Relaxed structures from a DFT study of an ordered monolayer of the phosphonic acid C8H19O3P (R-PO(OH)2 → RPO3H* + H*, R = octyl, H* on a surface anion) on bare anatase TiO2(101)

They can include metastable forms, forms that only their symmetry keeps from distorting, and reference structures, such as a clean host or a free molecule. Many lattices were held, and may come from another functional. Learned potentials proposed many of the starting structures, and made any amorphous part.

A slab (16 C, 38 H, 38 O, 2 P and 16 Ti atoms), relaxed in rev-vdW-DF2 with the first 12 atoms held:
110
Lattice="1.8875 5.1237 0 -7.5501 0 0 0 0 48" pbc="T T F"
O -3.777 1.525 1
O -0.002 1.525 1
O -5.664 3.627 1.66
O -1.889 3.627 1.66
Ti -3.776 3.12 1.879
Ti -0.001 3.12 1.879
Ti -3.777 0.345 2.408
Ti -0.002 0.345 2.408
O -3.777 5.083 2.402
O -0.002 5.083 2.402
O -3.776 2.171 3.378
O -0.001 2.171 3.378
O -5.667 5.035 4.481
O -1.889 5.035 4.481
Ti -0.002 1.649 5.326
Ti -3.78 1.658 5.321
O -5.665 2.072 5.393
O -1.89 2.072 5.395
O -3.778 3.567 5.978
O -0.003 3.568 5.99
Ti -5.666 3.936 6.079
Ti -1.889 3.934 6.067
O -3.781 0.636 6.888
O 0.001 0.633 6.889
O -5.657 3.554 8.043
O -1.904 3.556 8.043
Ti -3.781 0.25 8.811
Ti -0.001 0.226 8.832
O -5.664 0.626 8.944
O -1.892 0.641 8.917
O -0.005 2.113 9.526
O -3.778 2.111 9.561
Ti -1.885 2.489 9.645
Ti -5.671 2.495 9.673
O -5.691 4.321 10.423
O -1.851 4.32 10.411
O -5.706 2.127 11.596
O -1.864 2.14 11.618
Ti -1.895 4.045 12.32
Ti -5.642 3.961 12.388
O -3.777 4.377 12.414
O 0.011 4.387 12.514
O -3.77 0.743 13.038
O -0.001 0.695 13.238
Ti -1.882 1.129 13.207
Ti -5.668 1.154 13.259
O -5.62 2.888 13.948
O -1.889 2.941 13.954
H -1.427 3.163 14.844
O -5.471 0.38 15.1
H -5.625 3.74 15.204
O -2.112 0.67 15.262
H -3.36 1.557 16.036
O -5.808 4.324 16.034
O -0.603 3.405 16.124
P 0.237 4.693 16.245
P -5.369 0.871 16.535
O -4.114 1.843 16.643
H 0.351 2.318 16.564
O -6.577 1.669 17.092
H -4.094 3.943 17.464
H -2.349 4.126 17.463
C -3.289 4.651 17.704
C -1.695 0.178 17.947
H -0.91 0.945 18.034
H -2.661 0.677 18.116
H -6.171 3.67 18.748
H -0.354 3.384 18.789
C 0.412 4.163 18.951
C -3.358 5.051 19.184
H -6.185 0.475 19.378
H -4.426 0.623 19.446
H -4.117 3.125 19.797
H -2.36 3.254 19.869
C -3.294 3.81 20.079
C 0.365 4.596 20.416
H -2.463 0.019 20.62
H -0.701 0.183 20.632
H -0.353 2.675 21.083
H -6.147 2.833 21.12
C 0.464 3.379 21.338
C -3.378 4.112 21.576
H -4.311 4.67 21.79
H -2.549 4.787 21.866
H -4.165 2.179 22.145
H -2.403 2.285 22.2
C -3.329 2.847 22.434
C 0.397 3.691 22.832
H -0.529 4.258 23.051
H 1.235 4.359 23.112
H -0.41 1.771 23.409
H -6.198 1.852 23.455
C 0.436 2.427 23.692
C -3.392 3.109 23.939
H -4.312 3.677 24.177
H -2.549 3.763 24.234
H -4.206 1.182 24.483
H -2.444 1.255 24.515
C -3.355 1.827 24.773
C 0.384 2.695 25.196
H -0.521 3.285 25.43
H -6.308 3.332 25.482
H -6.252 0.814 25.823
H -0.479 0.78 25.789
C 0.394 1.411 26.027
C -3.392 2.082 26.28
H -4.306 2.626 26.569
H -2.53 2.689 26.601
H -3.369 1.141 26.852
H 0.369 1.622 27.107

A slab (16 C, 38 H, 38 O, 2 P and 16 Ti atoms), relaxed in rev-vdW-DF2 with the first 12 atoms held:
110
Lattice="1.8875 5.1237 0 -7.5501 0 0 0 0 48" pbc="T T F"
O -3.777 1.525 1
O -0.002 1.525 1
O -5.664 3.627 1.66
O -1.889 3.627 1.66
Ti -3.776 3.12 1.879
Ti -0.001 3.12 1.879
Ti -3.777 0.345 2.408
Ti -0.002 0.345 2.408
O -3.777 5.083 2.402
O -0.002 5.083 2.402
O -3.776 2.171 3.378
O -0.001 2.171 3.378
O -5.664 5.036 4.481
O -1.893 5.036 4.482
Ti -3.78 1.654 5.32
Ti -0.004 1.652 5.323
O -5.665 2.07 5.398
O -1.892 2.074 5.391
O -3.779 3.568 5.988
O -0.004 3.568 5.979
Ti -5.668 3.935 6.077
Ti -1.89 3.931 6.076
O -3.769 0.635 6.888
O -0.013 0.638 6.889
O -5.677 3.559 8.04
O -1.885 3.556 8.048
Ti -3.784 0.245 8.809
Ti -0.001 0.243 8.825
O -5.667 0.647 8.913
O -1.893 0.635 8.95
O -3.78 2.116 9.535
O -0.006 2.116 9.562
Ti -5.666 2.503 9.663
Ti -1.894 2.487 9.671
O -5.637 4.324 10.408
O -1.916 4.332 10.419
O -5.649 2.14 11.605
O -1.922 2.154 11.625
Ti -1.92 4.029 12.327
Ti -5.646 4.025 12.369
O -0.01 4.436 12.399
O -3.771 4.397 12.496
O 0.007 0.747 13.123
O -3.8 0.711 13.218
Ti -1.888 1.085 13.228
Ti -5.665 1.234 13.269
O -1.828 2.907 13.948
O -5.667 2.979 13.931
H -2.01 3.382 14.842
O -1.856 0.307 15.111
O -5.839 0.79 15.313
H -5.259 3.44 15.293
H 0.288 1.497 16.036
O -2.447 3.995 16.126
O -4.973 3.773 16.236
P -3.754 4.768 16.32
P -1.74 0.771 16.554
O -0.449 1.691 16.693
H -2.77 2.663 16.681
O -2.902 1.695 17.039
H -0.768 3.995 17.534
H 0.99 3.923 17.57
C 0.134 4.579 17.769
C -5.648 0.226 18.03
H -4.784 0.908 18.113
H -6.557 0.818 18.211
H -4.473 3.462 18.829
H -2.721 3.619 18.836
C -3.654 4.18 19.018
C 0.113 5.04 19.233
H -2.677 0.522 19.431
H -0.909 0.571 19.453
H -0.711 3.159 19.907
H 1.05 3.227 19.951
C 0.14 3.822 20.162
C -3.695 4.601 20.487
H -6.505 0.055 20.69
H -4.738 0.159 20.709
H -4.479 2.704 21.156
H -2.718 2.803 21.185
C -3.637 3.38 21.407
C 0.091 4.156 21.653
H -0.825 4.738 21.874
H 0.941 4.816 21.915
H -0.722 2.246 22.261
H -6.509 2.323 22.299
C 0.128 2.904 22.532
C -3.682 3.699 22.901
H -4.595 4.283 23.127
H -2.829 4.354 23.167
H -4.509 1.792 23.496
H -2.745 1.852 23.528
C -3.653 2.44 23.768
C 0.083 3.19 24.033
H -0.827 3.774 24.271
H 0.938 3.838 24.31
H -6.535 1.335 24.634
H -0.748 1.281 24.61
C 0.111 1.921 24.887
C -3.69 2.719 25.271
H -4.59 3.317 25.508
H -2.826 3.352 25.545
H -4.556 0.81 25.88
H -2.778 0.841 25.913
C -3.682 1.442 26.112
C 0.083 2.2 26.389
H -0.824 2.759 26.672
H 0.952 2.804 26.697
H 0.099 1.269 26.976
H -3.707 1.662 27.19

A slab (16 C, 38 H, 54 O, 2 P and 24 Ti atoms), relaxed in rev-vdW-DF2 with the first 18 atoms held:
134
Lattice="-9.4376 5.1237 0 -1.8875 -5.1237 0 0 0 48" pbc="T T F"
O -1.889 -3.598 1
O -7.552 1.525 1
O -3.777 1.525 1
O -7.552 -1.496 1.66
O -3.777 -1.496 1.66
O -9.44 3.627 1.66
Ti -5.664 -2.004 1.878
Ti -1.889 -2.004 1.878
Ti -7.551 3.12 1.878
Ti -1.89 -4.779 2.408
O -9.439 -0.04 2.402
O -5.664 -0.04 2.402
O -1.889 -0.04 2.402
Ti -7.552 0.345 2.408
Ti -3.777 0.345 2.408
O -5.664 -2.953 3.378
O -1.889 -2.953 3.378
O -7.552 2.171 3.378
O -7.553 -0.091 4.48
O -3.775 -0.091 4.475
O -9.437 5.031 4.489
Ti -1.881 -3.491 5.328
Ti -7.557 1.655 5.319
Ti -3.777 1.655 5.313
O -3.774 -3.058 5.391
O -9.439 2.069 5.397
O -5.664 2.067 5.396
O -5.664 -1.561 5.978
O -1.886 -1.56 5.989
O -7.552 3.561 5.989
Ti -7.553 -1.194 6.072
Ti -3.77 -1.203 6.064
Ti -9.443 3.929 6.105
O -1.883 -4.494 6.902
O -7.564 0.634 6.885
O -3.772 0.631 6.88
O -7.543 -1.562 8.043
O -3.777 -1.576 8.033
O -9.435 3.549 8.064
Ti -1.876 -4.922 8.847
Ti -7.563 0.259 8.807
Ti -3.778 0.251 8.785
O -1.889 0.627 8.929
O -5.662 0.657 8.909
O -9.44 0.614 8.968
O -1.881 -3.017 9.531
O -7.561 2.119 9.54
O -5.656 -3.024 9.579
Ti -3.759 -2.653 9.645
Ti -9.447 2.489 9.74
Ti -5.661 2.492 9.652
O -7.528 -0.782 10.411
O -3.8 -0.808 10.379
O -9.471 4.309 10.454
O -3.655 -2.953 11.617
O -5.737 2.168 11.586
O -9.459 2.125 11.669
Ti -7.618 -1.073 12.312
Ti -3.792 -1.073 12.258
O -9.47 -0.704 12.437
Ti -9.435 3.944 12.445
O -5.676 -0.761 12.463
O -1.885 -0.737 12.509
O -3.78 0.81 12.777
Ti -3.776 -4.013 13.215
O -7.539 0.696 13.188
Ti -5.649 1.104 13.163
O -1.918 -4.41 13.311
Ti -9.454 1.164 13.409
O -5.725 2.905 13.907
O -3.84 -2.138 13.959
O -9.405 2.909 14.028
H -4.466 -1.946 14.691
H -5.959 3.191 14.872
O -5.113 0.548 15.067
O -2.505 0.657 15.071
O -9.329 0.39 15.184
H -9.105 3.426 15.555
P -3.821 0.865 15.842
O -5.703 -2.717 16.277
O -8.119 -1.569 16.286
H -6.603 -2.273 16.393
P -9.288 -0.588 16.375
O -8.795 3.784 16.456
H -3.825 -1.206 16.935
C -3.729 -0.173 17.309
H -7.335 1.358 17.279
H -1.583 0.16 17.401
H -9.856 1.245 17.748
H -4.624 0.023 17.928
C -9.182 0.381 17.883
C -2.421 0.009 18.104
C -7.751 0.856 18.171
H -7.112 -0.024 18.369
H -2.199 -0.939 18.625
H -4.756 -3.062 18.675
H -9.579 -0.222 18.718
H -2.313 -3.322 18.891
H -5.819 2.743 18.851
C -2.46 1.142 19.134
H -8.326 2.699 19.131
C -7.704 1.813 19.362
C -2.963 -3.685 19.71
C -6.288 2.257 19.728
H -3.158 0.87 19.95
H -5.671 1.364 19.95
H -2.5 -4.626 20.067
H -8.177 1.332 20.242
H -6.251 -0.972 20.443
H -0.966 -1.916 20.468
H -3.484 -1.74 20.508
H -8.765 -1.031 20.711
C -2.963 -2.659 20.843
C -6.251 3.205 20.927
C -1.557 -2.298 21.323
C -6.735 -1.458 21.314
H -6.11 -2.34 21.552
H -3.556 -3.048 21.693
H -10.474 1.908 21.662
H -6.724 2.712 21.798
H -4.809 0.444 22.048
H -2.063 -0.349 22.11
H -8.964 4.616 22.065
H -7.349 0.385 22.261
C -1.538 -1.262 22.448
C -6.725 -0.496 22.503
C -5.32 -0.043 22.896
C -9.561 4.218 22.903
H -4.7 -0.901 23.203
H -2.12 -1.647 23.307
H -9.033 3.329 23.288
H -7.214 -0.986 23.366
H -0.129 -0.146 23.701
H -5.34 0.674 23.732

A slab (16 C, 38 H, 54 O, 2 P and 24 Ti atoms), relaxed in rev-vdW-DF2 with the first 18 atoms held:
134
Lattice="-9.4376 5.1237 0 -1.8875 -5.1237 0 0 0 48" pbc="T T F"
O -1.889 -3.598 1
O -7.552 1.525 1
O -3.777 1.525 1
O -7.552 -1.496 1.66
O -3.777 -1.496 1.66
O -9.44 3.627 1.66
Ti -5.664 -2.004 1.878
Ti -1.889 -2.004 1.878
Ti -7.551 3.12 1.878
Ti -1.89 -4.779 2.408
O -9.439 -0.04 2.402
O -5.664 -0.04 2.402
O -1.889 -0.04 2.402
Ti -7.552 0.345 2.408
Ti -3.777 0.345 2.408
O -5.664 -2.953 3.378
O -1.889 -2.953 3.378
O -7.552 2.171 3.378
O -7.551 -0.09 4.475
O -3.775 -0.093 4.482
O -9.441 5.032 4.485
Ti -1.887 -3.475 5.325
Ti -7.553 1.646 5.32
Ti -3.774 1.651 5.32
O -3.775 -3.054 5.393
O -9.441 2.068 5.396
O -5.662 2.065 5.393
O -5.661 -1.56 5.985
O -1.888 -1.563 5.992
O -7.555 3.563 5.979
Ti -7.554 -1.199 6.072
Ti -3.776 -1.195 6.078
Ti -9.439 3.931 6.078
O -1.889 -4.492 6.894
O -7.557 0.631 6.882
O -3.761 0.63 6.887
O -7.56 -1.578 8.019
O -3.769 -1.571 8.058
O -9.441 3.555 8.058
Ti -1.887 -4.89 8.825
Ti -7.552 0.222 8.81
Ti -3.769 0.239 8.81
O -9.441 0.635 8.937
O -5.66 0.618 8.913
O -1.881 0.635 8.949
O -5.654 -3.011 9.525
O -7.555 2.099 9.545
O -1.889 -3.014 9.565
Ti -5.665 2.469 9.65
Ti -3.774 -2.635 9.686
Ti -9.434 2.484 9.677
O -7.547 -0.828 10.382
O -3.754 -0.785 10.428
O -9.427 4.328 10.438
O -5.637 2.107 11.561
O -9.473 2.153 11.626
O -3.799 -2.953 11.652
Ti -7.52 -1.191 12.314
Ti -3.792 -1.062 12.338
O -1.867 -0.651 12.45
Ti -9.438 4.01 12.356
O -9.441 -0.78 12.482
O -5.647 -0.799 12.484
O -7.549 0.751 12.832
O -3.808 0.733 13.187
Ti -9.361 1.078 13.216
O -1.847 -4.454 13.297
Ti -3.764 -3.99 13.273
Ti -5.701 1.16 13.279
O -5.641 2.896 13.896
O -3.584 -2.137 13.977
O -9.501 2.882 13.976
H -2.988 -1.956 14.767
H -10.101 3.066 14.805
O -6.299 0.592 15.11
O -8.887 0.525 15.165
O -2.005 0.701 15.161
H -7.489 -1.875 15.378
O -1.66 -1.71 15.874
H -10.623 0.248 15.93
P -7.559 0.194 15.914
O -7.505 -1.348 16.26
P -1.494 -0.241 16.262
O -1.879 -5 16.629
H -7.947 2.974 16.997
H -4.668 -2.897 17.305
H -3.445 -0.2 17.554
C -7.482 0.927 17.563
H -9.292 2.107 17.75
C -2.412 0.139 17.754
H -6.399 1.037 17.762
C -8.198 2.258 17.797
C -4.277 -3.501 18.144
H -3.232 -3.179 18.307
H -7.859 0.155 18.258
H -2.017 -0.497 18.566
H -10.336 -0.283 18.641
H -5.483 -1.14 19.044
H -6.704 3.052 19.14
H -4.267 1.572 19.223
C -7.795 2.853 19.154
C -5.107 -3.24 19.402
H -9.631 3.907 19.547
C -8.549 4.138 19.484
C -5.08 -1.781 19.854
H -4.03 -1.465 20.005
H -7.96 2.102 19.952
H -10.641 1.674 20.072
H -2.848 1.242 20.225
H -8.923 -0.052 20.721
C -10.009 -0.272 20.766
H -6.199 0.582 20.846
H -2.431 -4.317 21.003
H -6.924 -1.834 20.988
C -10.784 1.033 20.965
C -5.869 -1.539 21.141
H -1.648 -1.366 21.495
C -5.809 -0.093 21.634
H -8.265 4.194 21.645
H -4.752 0.2 21.784
H -5.481 -2.209 21.934
C -10.394 1.818 22.217
H -9.316 2.058 22.174
C -1.765 -2.017 22.378
H -2.841 -2.235 22.487
H -6.889 2.285 22.639
H -7.643 -0.145 22.779
C -6.587 0.144 22.93
H -10.53 1.178 23.109
H -1.447 -1.441 23.262
C -6.512 1.593 23.41
H -5.472 1.885 23.63
H -6.197 -0.53 23.715
H -7.107 1.752 24.323

A slab (16 C, 38 H, 54 O, 2 P and 24 Ti atoms), relaxed in rev-vdW-DF2 with the first 18 atoms held:
134
Lattice="-5.6626 -5.1237 0 5.6626 -5.1237 0 0 0 48" pbc="T T F"
O -0.002 -8.722 1
O -1.889 -3.598 1
O 1.886 -3.598 1
O -1.889 -6.62 1.66
O 1.886 -6.62 1.66
O -0.002 -1.496 1.66
Ti -0.001 -7.128 1.878
Ti -1.889 -2.004 1.878
Ti 1.886 -2.004 1.878
Ti -0.002 -9.903 2.408
O -3.777 -5.164 2.402
O -0.002 -5.164 2.402
O 3.773 -5.164 2.402
Ti -1.89 -4.779 2.408
Ti 1.885 -4.779 2.408
O -0.001 -8.077 3.378
O -1.889 -2.953 3.378
O 1.886 -2.953 3.378
O -1.891 -5.208 4.478
O 1.887 -5.21 4.483
O -0.003 -0.088 4.489
Ti 0.003 -8.598 5.329
Ti -1.888 -3.455 5.312
Ti 1.88 -3.469 5.325
O -1.89 -8.172 5.392
O 1.888 -8.171 5.393
O -0.003 -3.043 5.396
O -3.779 -6.677 5.992
O 0 -6.676 5.981
O 3.773 -6.677 5.995
Ti -1.888 -6.318 6.06
Ti 1.883 -6.307 6.082
Ti -0.001 -1.18 6.097
O 0.006 -9.602 6.898
O -1.885 -4.48 6.881
O 1.88 -4.486 6.89
O -1.881 -6.682 8.027
O 1.878 -6.687 8.054
O -0.01 -1.551 8.067
Ti 0.011 -10.014 8.847
Ti 1.874 -4.888 8.829
Ti -1.886 -4.848 8.779
O -3.771 -4.465 8.932
O -0.007 -4.481 8.95
O 3.777 -4.489 8.924
O 1.882 -2.999 9.508
O -0.004 -8.125 9.567
Ti -1.894 -7.773 9.616
O -1.885 -3.003 9.573
Ti 1.886 -7.738 9.693
Ti 0.003 -2.618 9.712
O -1.908 -5.928 10.376
O 1.906 -5.903 10.429
O 0.028 -0.777 10.457
O -1.961 -8.108 11.598
O 1.853 -8.074 11.629
O 0.067 -2.962 11.622
Ti -1.881 -6.18 12.231
Ti 1.833 -6.263 12.385
O 0.006 -5.815 12.402
Ti 0.073 -1.134 12.423
O 3.766 -5.831 12.487
O -3.728 -5.961 12.602
O -1.906 -4.308 12.829
O 0.055 -9.542 13.179
Ti 3.725 -4.058 13.164
O 1.849 -4.375 13.258
Ti -3.754 -3.935 13.325
Ti -0.061 -3.938 13.299
O -1.516 -7.292 13.932
O 1.743 -7.307 13.987
O -0.065 -2.205 13.986
H -0.547 -7.232 14.111
O -0.618 -4.656 15.107
O -3.191 -4.528 15.145
O 3.793 -4.465 15.124
H -0.402 -1.678 15.333
H 2.093 -6.694 15.374
H -1.958 -7.018 15.503
P -1.91 -4.92 15.917
O -1.997 -6.45 16.339
O 2.378 -6.275 16.275
P 3.727 -5.463 16.266
O -0.706 -1.31 16.263
H -0.181 -8.492 17.214
H 0.214 -3.482 17.318
H -2.314 -3.089 17.341
C -1.854 -4.076 17.501
C 3.788 -4.593 17.826
H 2.997 -3.822 17.773
C -0.504 -9.075 18.095
C -0.443 -3.92 18.088
H 0.248 -9.873 18.236
H -2.521 -4.639 18.179
H -0.019 -4.908 18.343
H 3.51 -5.294 18.631
H 1.232 -7.024 18.842
H 1.439 -2.061 18.913
H -1.257 -7.336 19.128
H -1.062 -2.108 19.072
C -0.546 -8.163 19.321
C -0.46 -3.004 19.313
C 0.819 -7.588 19.701
C 0.925 -2.544 19.768
H 1.527 -8.42 19.89
H 1.545 -3.418 20.048
H -0.954 -8.726 20.183
H -0.984 -3.504 20.151
H -2.954 -5.642 20.52
H 2.571 -5.573 20.553
H 0.073 -5.839 20.737
H 0.2 -0.716 20.666
C 0.756 -6.688 20.936
C 0.859 -1.564 20.941
C 2.117 -6.153 21.38
C -3.444 -6.144 21.38
H 2.803 -7.001 21.569
H -2.779 -6.986 21.656
H 0.298 -7.251 21.773
H 0.369 -2.057 21.804
H -1.656 -4.116 22.195
H -4.186 -4.317 22.266
H 3.878 -4.137 22.266
H 1.366 -4.42 22.435
C 2.048 -5.27 22.627
C -3.537 -5.166 22.552
C -2.176 -4.644 23.012
C 3.418 -4.746 23.061
H 4.109 -5.577 23.28
H -1.522 -5.471 23.336
H -4.047 -5.665 23.397
H 1.591 -5.846 23.453
H -2.273 -3.941 23.854
H 3.348 -4.119 23.964

A slab (8 C, 19 H, 35 O, 1 P and 16 Ti atoms), relaxed in rev-vdW-DF2 with the first 12 atoms held:
79
Lattice="1.8875 5.1237 0 -7.5501 0 0 0 0 48" pbc="T T F"
O -3.777 1.525 1
O -0.002 1.525 1
O -5.664 3.627 1.66
O -1.889 3.627 1.66
Ti -3.776 3.12 1.878
Ti -0.001 3.12 1.878
Ti -3.777 0.345 2.408
Ti -0.002 0.345 2.408
O -3.777 5.083 2.402
O -0.002 5.083 2.402
O -3.776 2.171 3.378
O -0.001 2.171 3.378
O -5.662 5.037 4.48
O -1.892 5.034 4.485
Ti -3.773 1.649 5.335
Ti -0.007 1.66 5.313
O -5.665 2.076 5.39
O -1.889 2.07 5.398
O -3.775 3.565 6.002
O -0.004 3.571 5.976
Ti -5.664 3.927 6.071
Ti -1.89 3.946 6.081
O -3.783 0.63 6.893
O 0.002 0.642 6.886
O -5.691 3.556 8.035
O -1.863 3.559 8.062
Ti -0.018 0.261 8.788
Ti -3.768 0.225 8.861
O -5.67 0.632 8.935
O -1.888 0.647 8.936
O -3.775 2.13 9.492
O -0.005 2.099 9.614
Ti -5.653 2.474 9.648
Ti -1.893 2.52 9.686
O -5.683 4.318 10.379
O -1.889 4.331 10.45
O -2.037 2.143 11.632
O -5.519 2.174 11.614
Ti -5.696 4.086 12.253
Ti -1.903 3.931 12.481
O -3.775 4.406 12.5
O -0.03 4.358 12.46
O -0.011 0.825 12.785
Ti -5.683 1.122 13.197
Ti -1.926 1.138 13.25
O -3.791 0.678 13.361
O -5.715 2.998 13.932
O -1.831 2.855 14.011
H -6.3 3.26 14.675
O -1.284 0.366 15.05
O -6.252 0.691 15.079
H -0.934 2.801 15.451
P -0.043 0.87 15.816
O -0.272 2.427 16.125
H -4.946 3.284 16.362
H -3.636 4.156 17.142
C -4.691 3.857 17.27
C -5.566 5.119 17.378
H -4.201 1.146 17.472
H 0.954 4.861 17.678
H -7.05 0.692 18.133
H -2.909 1.995 18.326
C -3.972 1.694 18.407
C -4.847 2.946 18.486
H -5.91 2.651 18.576
H -1.545 4.097 18.62
H -4.61 3.509 19.41
C -4.153 0.765 19.609
C -1.381 4.643 19.571
H -0.318 4.951 19.567
H -5.215 0.456 19.674
H -0.886 1.899 19.762
H -3.948 1.327 20.541
C -0.734 2.45 20.704
C -1.617 3.697 20.749
H 0.334 2.717 20.764
H -2.681 3.398 20.764
H -0.955 1.762 21.535
H -1.442 4.243 21.695

A slab (8 C, 19 H, 35 O, 1 P and 16 Ti atoms), relaxed in rev-vdW-DF2 with the first 12 atoms held:
79
Lattice="1.8875 5.1237 0 -7.5501 0 0 0 0 48" pbc="T T F"
O -3.777 1.525 1
O -0.002 1.525 1
O -5.664 3.627 1.66
O -1.889 3.627 1.66
Ti -3.776 3.12 1.878
Ti -0.001 3.12 1.878
Ti -3.777 0.345 2.408
Ti -0.002 0.345 2.408
O -3.777 5.083 2.402
O -0.002 5.083 2.402
O -3.776 2.171 3.378
O -0.001 2.171 3.378
O -5.663 5.037 4.479
O -1.892 5.034 4.484
Ti -3.778 1.654 5.319
Ti -0.003 1.651 5.321
O -5.664 2.073 5.392
O -1.891 2.071 5.396
O -3.776 3.565 5.995
O -0.005 3.569 5.975
Ti -5.667 3.931 6.078
Ti -1.889 3.932 6.08
O -3.777 0.634 6.888
O -0.004 0.64 6.888
O -5.688 3.555 8.028
O -1.869 3.564 8.063
Ti -0.007 0.241 8.818
Ti -3.774 0.252 8.809
O -5.666 0.629 8.929
O -1.89 0.659 8.935
O -3.774 2.134 9.503
O -0.008 2.1 9.598
Ti -5.666 2.489 9.656
Ti -1.892 2.499 9.69
O -5.691 4.311 10.385
O -1.861 4.354 10.437
O -5.563 2.147 11.583
O -1.997 2.187 11.659
Ti -5.62 4.001 12.329
Ti -1.927 4.052 12.339
O -3.765 4.432 12.424
O -0.005 4.394 12.482
O 0.008 0.82 12.831
Ti -1.831 1.065 13.228
O -3.782 0.661 13.348
Ti -5.662 1.22 13.269
O -5.6 2.967 13.914
O -1.94 2.914 13.989
H -1.828 3.214 14.909
O -1.312 0.516 15.09
O -6.263 0.653 15.108
H -5.531 3.342 15.487
P 0.003 0.297 15.877
H -0.433 3.142 16.348
O -5.569 3.906 16.34
H -1.919 2.357 16.966
C -0.863 2.586 17.202
H -3.137 0.204 17.402
C -0.092 1.269 17.389
H -6.605 1.473 17.704
H -2.655 4.527 18.113
H -0.566 0.648 18.167
C -1.591 4.774 18.299
C -0.787 3.479 18.438
H -3.91 2.397 18.55
H 0.274 3.718 18.634
H -1.144 2.916 19.322
H -5.252 1.579 19.356
C -3.365 0.541 19.538
C -4.181 1.832 19.463
H -2.3 0.794 19.71
H -4.572 4.584 19.705
H -1.793 5.09 20.43
H -5.902 3.8 20.588
C -4.821 4.016 20.617
C -4.005 2.726 20.692
H -2.934 2.97 20.813
H -4.633 4.671 21.483
H -4.29 2.157 21.597

A slab (8 C, 19 H, 35 O, 1 P and 16 Ti atoms), relaxed in rev-vdW-DF2 with the first 12 atoms held:
79
Lattice="1.8875 5.1237 0 -7.5501 0 0 0 0 48" pbc="T T F"
O -3.777 1.525 1
O -0.002 1.525 1
O -5.664 3.627 1.66
O -1.889 3.627 1.66
Ti -3.776 3.12 1.878
Ti -0.001 3.12 1.878
Ti -3.777 0.345 2.408
Ti -0.002 0.345 2.408
O -3.777 5.083 2.402
O -0.002 5.083 2.402
O -3.776 2.171 3.378
O -0.001 2.171 3.378
O -5.667 5.037 4.477
O -1.889 5.034 4.487
Ti -3.775 1.642 5.331
Ti -0.008 1.664 5.311
O -5.666 2.076 5.385
O -1.89 2.067 5.406
O -3.776 3.566 5.988
O -0.005 3.568 5.982
Ti -5.662 3.926 6.06
Ti -1.894 3.939 6.094
O -3.791 0.635 6.897
O 0.014 0.638 6.88
O -5.676 3.555 8.032
O -1.884 3.561 8.06
Ti -0.016 0.263 8.777
Ti -3.765 0.212 8.854
O -1.889 0.646 8.915
O -5.663 0.618 8.954
O -3.778 2.123 9.528
O -0.002 2.102 9.557
Ti -5.656 2.473 9.631
Ti -1.891 2.496 9.71
O -5.704 4.327 10.385
O -1.834 4.32 10.455
O -1.959 2.106 11.61
O -5.623 2.182 11.605
Ti -5.696 4.062 12.241
O -3.761 4.471 12.395
Ti -1.88 3.929 12.451
O 0.016 4.219 12.608
O -0.03 0.818 12.814
Ti -5.729 1.098 13.175
O -3.773 0.644 13.302
Ti -1.939 1.156 13.316
O -2.143 2.869 13.961
O -5.227 2.965 13.974
H -4.238 2.994 14.044
O -1.306 0.509 15.082
O -6.279 0.749 15.058
H -5.468 3.404 15.6
P 0.009 0.384 15.876
H -0.526 3.246 16.228
O -5.509 4.018 16.405
H -1.949 2.448 16.892
C -0.899 2.705 17.114
H -3.164 0.345 17.32
C -0.092 1.415 17.34
H -6.606 1.651 17.636
H -2.686 4.665 18.017
H -0.539 0.809 18.147
C -1.622 4.907 18.21
C -0.82 3.611 18.341
H -3.898 2.539 18.5
H 0.242 3.853 18.534
H -1.172 3.053 19.231
H -5.264 1.725 19.271
C -4.191 1.961 19.398
C -3.395 0.658 19.461
H -2.327 0.894 19.643
H -4.526 4.718 19.682
H -3.724 0.075 20.343
H -5.897 3.943 20.508
C -4.024 2.83 20.646
C -4.813 4.137 20.574
H -2.95 3.051 20.792
H -4.338 2.253 21.535
H -4.639 4.77 21.459
